Relaxed structures: Fm-3m Co2FeAl(110) on Fd-3m MgAl2O4(110)

2 cells of Co2FeAl(110) on 1 of MgAl2O4(110), with [001] along [1-10]; the film is strained by +1.0% and +1.0% in the plane and −1.1% along its normal. The learned potential PET-MAD placed the film on the substrate, for up to three pairs of terminations. DFT then relaxed up to 6 Å on each side of the interface, with the rest of the substrate held and the rest of the film rigid, and the same atoms of each slab alone.

The strained slab of Fm-3m Co2FeAl(110) alone (12 Al, 24 Co and 12 Fe atoms), relaxed in r2SCAN+rVV10:
48
Lattice="5.7005 0 0 0 8.0617 0 0 0 23.04" pbc="T T F"
Al 5.695 1.003 6.512
Al 5.695 5.034 6.512
Fe 2.844 1.003 6.64
Co 1.423 3.019 6.561
Co 4.265 3.019 6.561
Fe 2.844 5.034 6.64
Co 1.423 7.05 6.561
Co 4.265 7.05 6.561
Co 1.419 1.003 8.535
Co 4.27 1.003 8.535
Fe 5.695 3.019 8.518
Co 1.419 5.034 8.535
Co 4.27 5.034 8.535
Fe 5.695 7.05 8.518
Al 2.844 3.018 8.554
Al 2.844 7.049 8.554
Fe 2.844 1.003 10.527
Al 5.695 1.003 10.528
Co 1.415 3.018 10.522
Co 4.274 3.018 10.522
Fe 2.844 5.034 10.527
Al 5.695 5.034 10.528
Co 1.415 7.049 10.522
Co 4.274 7.049 10.522
Co 1.419 1.003 12.507
Co 4.269 1.003 12.507
Al 2.844 3.018 12.507
Fe 5.695 3.018 12.507
Co 1.419 5.034 12.507
Co 4.269 5.034 12.507
Al 2.844 7.049 12.507
Fe 5.695 7.049 12.507
Fe 2.844 1.003 14.48
Al 5.695 1.003 14.48
Co 1.419 3.018 14.48
Co 4.269 3.018 14.48
Fe 2.844 5.034 14.48
Al 5.695 5.034 14.48
Co 1.419 7.049 14.48
Co 4.269 7.049 14.48
Co 1.419 1.003 16.453
Co 4.269 1.003 16.453
Al 2.844 3.018 16.453
Fe 5.695 3.018 16.453
Co 1.419 5.034 16.453
Co 4.269 5.034 16.453
Al 2.844 7.049 16.453
Fe 5.695 7.049 16.453
